Relaxed crystal structures

TlCu15Zn8Ge8S32 (P-4), relaxed in r2SCANh:
{"group": "P-4", "cell": {"a": 10.602, "c": 10.818}, "sites": [["Tl", "1a", 0, 0, 0], ["Cu", "1b", 0, 0, 0.5], ["Cu", "1c", 0.5, 0.5, 0], ["Cu", "1d", 0.5, 0.5, 0.5], ["Cu", "2g", 0, 0.5, 0.0002], ["Cu", "2g", 0, 0.5, 0.4937], ["Cu", "4h", 0.2512, 0.2523, 0.4993], ["Cu", "4h", 0.2557, 0.256, 0.0071], ["Zn", "4h", 0.0025, 0.2543, 0.2597], ["Zn", "4h", 0.2501, 0.4994, 0.7494], ["Ge", "4h", 0.0035, 0.2577, 0.7411], ["Ge", "4h", 0.2513, 0.5005, 0.2502], ["S", "4h", 0.1185, 0.6294, 0.8732], ["S", "4h", 0.1188, 0.868, 0.6224], ["S", "4h", 0.1216, 0.3777, 0.6164], ["S", "4h", 0.1285, 0.3799, 0.1272], ["S", "4h", 0.1327, 0.618, 0.3788], ["S", "4h", 0.1487, 0.1568, 0.8479], ["S", "4h", 0.3715, 0.38, 0.3746], ["S", "4h", 0.3733, 0.6178, 0.1246]]}

Cu16Zn8Ge8OS31 (Cm), relaxed in r2SCANh:
{"group": "Cm", "cell": {"a": 14.845, "b": 14.867, "c": 10.622, "beta": 90.05}, "sites": [["Cu", "4b", 0, 0.1189, 0], ["Cu", "4b", 0.0004, 0.3733, 0.0022], ["Cu", "4b", 0.0021, 0.1258, 0.5052], ["Cu", "4b", 0.0016, 0.3751, 0.5063], ["Cu", "4b", 0.2494, 0.1251, 0.5067], ["Cu", "4b", 0.2511, 0.1245, 0.0053], ["Cu", "4b", 0.2507, 0.3751, 0.0052], ["Cu", "4b", 0.2529, 0.3751, 0.5082], ["Zn", "2a", 0.109, 0, 0.769], ["Zn", "2a", 0.3761, 0, 0.2551], ["Zn", "2a", 0.6297, 0, 0.7578], ["Zn", "2a", 0.8758, 0, 0.2572], ["Zn", "4b", 0.1263, 0.2492, 0.2526], ["Zn", "4b", 0.3757, 0.2503, 0.7546], ["Ge", "2a", 0.126, 0, 0.2551], ["Ge", "2a", 0.3731, 0, 0.7555], ["Ge", "2a", 0.6261, 0, 0.2551], ["Ge", "2a", 0.8878, 0, 0.7636], ["Ge", "4b", 0.126, 0.2491, 0.7557], ["Ge", "4b", 0.377, 0.2507, 0.2544], ["O", "2a", 0.9885, 0, 0.8563], ["S", "2a", 0.0058, 0, 0.382], ["S", "2a", 0.2467, 0, 0.3813], ["S", "2a", 0.2507, 0, 0.8808], ["S", "2a", 0.4959, 0, 0.8806], ["S", "2a", 0.5055, 0, 0.3815], ["S", "2a", 0.7466, 0, 0.3827], ["S", "2a", 0.7622, 0, 0.8826], ["S", "4b", 0.005, 0.2456, 0.8816], ["S", "4b", 0.1241, 0.1187, 0.1259], ["S", "4b", 0.1251, 0.1266, 0.634], ["S", "4b", 0.1255, 0.3794, 0.1282], ["S", "4b", 0.1268, 0.3705, 0.631], ["S", "4b", 0.2468, 0.2499, 0.8818], ["S", "4b", 0.2556, 0.2505, 0.3808], ["S", "4b", 0.3757, 0.1208, 0.6293], ["S", "4b", 0.3761, 0.1297, 0.1289], ["S", "4b", 0.3764, 0.3725, 0.1282], ["S", "4b", 0.3788, 0.3809, 0.6328], ["S", "4b", 0.4978, 0.2499, 0.3809]]}

Cu16HgZn7Ge8S32 (P-42m), relaxed in r2SCANh:
{"group": "P-42m", "cell": {"a": 10.604, "c": 10.636}, "sites": [["Cu", "8o", 0.0022, 0.2531, 0.2518], ["Cu", "8o", 0.2501, 0.4992, 0.2506], ["Hg", "1a", 0, 0, 0], ["Zn", "1d", 0.5, 0.5, 0], ["Zn", "2e", 0.5, 0, 0], ["Zn", "4n", 0.2499, 0.2499, 0.5005], ["Ge", "1b", 0.5, 0.5, 0.5], ["Ge", "1c", 0, 0, 0.5], ["Ge", "2f", 0.5, 0, 0.5], ["Ge", "4n", 0.2532, 0.2532, 0.9981], ["S", "4n", 0.1206, 0.1206, 0.374], ["S", "4n", 0.1386, 0.1386, 0.8644], ["S", "4n", 0.3732, 0.3732, 0.8727], ["S", "4n", 0.3793, 0.3793, 0.3748], ["S", "8o", 0.1206, 0.3805, 0.6254], ["S", "8o", 0.1303, 0.3706, 0.1249]]}

Cu16Zn8SnGe7S32 (P-42m), relaxed in r2SCANh:
{"group": "P-42m", "cell": {"a": 10.585, "c": 10.671}, "sites": [["Cu", "8o", 0.0004, 0.2499, 0.25], ["Cu", "8o", 0.2467, 0.499, 0.2467], ["Zn", "1a", 0, 0, 0], ["Zn", "1d", 0.5, 0.5, 0], ["Zn", "2e", 0.5, 0, 0], ["Zn", "4n", 0.2471, 0.2471, 0.5006], ["Sn", "1b", 0.5, 0.5, 0.5], ["Ge", "1c", 0, 0, 0.5], ["Ge", "2f", 0.5, 0, 0.5], ["Ge", "4n", 0.2496, 0.2496, 0.0004], ["S", "4n", 0.1194, 0.1194, 0.6265], ["S", "4n", 0.1292, 0.1292, 0.126], ["S", "4n", 0.3703, 0.3703, 0.1258], ["S", "4n", 0.3708, 0.3708, 0.6344], ["S", "8o", 0.1206, 0.3792, 0.3744], ["S", "8o", 0.1279, 0.3695, 0.8756]]}

Cu16MgZn7Ge8S32 (P-42m), relaxed in r2SCANh:
{"group": "P-42m", "cell": {"a": 10.59, "c": 10.618}, "sites": [["Cu", "8o", 0.0013, 0.2513, 0.2503], ["Cu", "8o", 0.25, 0.4998, 0.2507], ["Mg", "1a", 0, 0, 0], ["Zn", "1d", 0.5, 0.5, 0], ["Zn", "2e", 0.5, 0, 0], ["Zn", "4n", 0.2499, 0.2499, 0.5004], ["Ge", "1b", 0.5, 0.5, 0.5], ["Ge", "1c", 0, 0, 0.5], ["Ge", "2f", 0.5, 0, 0.5], ["Ge", "4n", 0.2524, 0.2524, 0.9989], ["S", "4n", 0.1206, 0.1206, 0.374], ["S", "4n", 0.1344, 0.1344, 0.8707], ["S", "4n", 0.3724, 0.3724, 0.8731], ["S", "4n", 0.3793, 0.3793, 0.3746], ["S", "8o", 0.1204, 0.3797, 0.6257], ["S", "8o", 0.1302, 0.3709, 0.1254]]}

Cu16Zn7BeGe8S32 (P-42m), relaxed in r2SCANh:
{"group": "P-42m", "cell": {"a": 10.496, "c": 10.658}, "sites": [["Cu", "8o", 0.0008, 0.25, 0.2491], ["Cu", "8o", 0.2536, 0.4979, 0.248], ["Zn", "1a", 0, 0, 0], ["Zn", "2e", 0.5, 0, 0], ["Zn", "4n", 0.2498, 0.2498, 0.5004], ["Be", "1d", 0.5, 0.5, 0], ["Ge", "1b", 0.5, 0.5, 0.5], ["Ge", "1c", 0, 0, 0.5], ["Ge", "2f", 0.5, 0, 0.5], ["Ge", "4n", 0.2541, 0.2541, 0.998], ["S", "4n", 0.1205, 0.1205, 0.6267], ["S", "4n", 0.1324, 0.1324, 0.1242], ["S", "4n", 0.3793, 0.3793, 0.6257], ["S", "4n", 0.3803, 0.3803, 0.117], ["S", "8o", 0.1216, 0.3794, 0.3735], ["S", "8o", 0.1296, 0.3718, 0.8732]]}

LiCu15Zn8Ge8S32 (P-4), relaxed in r2SCANh:
{"group": "P-4", "cell": {"a": 10.555, "c": 10.673}, "sites": [["Li", "1a", 0, 0, 0], ["Cu", "1b", 0, 0, 0.5], ["Cu", "1c", 0.5, 0.5, 0], ["Cu", "1d", 0.5, 0.5, 0.5], ["Cu", "2g", 0, 0.5, 0.0001], ["Cu", "2g", 0, 0.5, 0.4994], ["Cu", "4h", 0.2504, 0.2505, 0.5001], ["Cu", "4h", 0.2499, 0.7498, 0.9996], ["Zn", "4h", 0, 0.2504, 0.2515], ["Zn", "4h", 0.2502, 0.4999, 0.7503], ["Ge", "4h", 0.0001, 0.2511, 0.7485], ["Ge", "4h", 0.25, 0.4999, 0.2498], ["S", "4h", 0.1204, 0.6294, 0.8755], ["S", "4h", 0.1208, 0.3715, 0.6234], ["S", "4h", 0.1206, 0.87, 0.6234], ["S", "4h", 0.1226, 0.1323, 0.8717], ["S", "4h", 0.1291, 0.3791, 0.1245], ["S", "4h", 0.1298, 0.6201, 0.3762], ["S", "4h", 0.3708, 0.3796, 0.3755], ["S", "4h", 0.3706, 0.6203, 0.124]]}

Cu16Zn8Ge7SiS32 (P-42m), relaxed in r2SCANh:
{"group": "P-42m", "cell": {"a": 10.54, "c": 10.631}, "sites": [["Cu", "8o", 0, 0.2486, 0.2514], ["Cu", "8o", 0.2499, 0.4997, 0.2499], ["Zn", "1a", 0, 0, 0], ["Zn", "1d", 0.5, 0.5, 0], ["Zn", "2e", 0.5, 0, 0], ["Zn", "4n", 0.2489, 0.2489, 0.5006], ["Ge", "1b", 0.5, 0.5, 0.5], ["Ge", "2f", 0.5, 0, 0.5], ["Ge", "4n", 0.2497, 0.2497, 0.0001], ["Si", "1c", 0, 0, 0.5], ["S", "4n", 0.116, 0.116, 0.3795], ["S", "4n", 0.1291, 0.1291, 0.8739], ["S", "4n", 0.3705, 0.3705, 0.8741], ["S", "4n", 0.3788, 0.3788, 0.3744], ["S", "8o", 0.1204, 0.3794, 0.6261], ["S", "8o", 0.1289, 0.3698, 0.1265]]}
